Relaxed crystal structures

La3GaN (Pm-3m), relaxed in r2SCAN:
{"group": "Pm-3m", "cell": {"a": 5.07}, "sites": [["La", "3c", 0, 0.5, 0.5], ["Ga", "1a", 0, 0, 0], ["N", "1b", 0.5, 0.5, 0.5]]}

La3AlN (P63/mmc), relaxed in r2SCAN:
{"group": "P6_3/mmc", "cell": {"a": 7.184, "c": 17.871}, "sites": [["La", "6h", 0.5031, 0.0062, 0.25], ["La", "12k", 0.8338, 0.6676, 0.0829], ["Al", "2b", 0, 0, 0.25], ["Al", "4f", "1/3", "2/3", 0.0824], ["N", "2a", 0, 0, 0], ["N", "4f", "1/3", "2/3", 0.8358]]}

La3BSb (Pm-3m), relaxed in r2SCAN:
{"group": "Pm-3m", "cell": {"a": 5.301}, "sites": [["La", "3c", 0, 0.5, 0.5], ["Sb", "1a", 0, 0, 0], ["B", "1b", 0.5, 0.5, 0.5]]}

La3BN (Pnma), relaxed in r2SCAN:
{"group": "Pnma", "cell": {"a": 7.205, "b": 9.875, "c": 6.476}, "sites": [["La", "4c", 0.4672, 0.25, 0.1384], ["La", "8d", 0.3086, 0.0692, 0.6905], ["B", "4c", 0.0984, 0.25, 0.9433], ["N", "4b", 0, 0, 0.5]]}
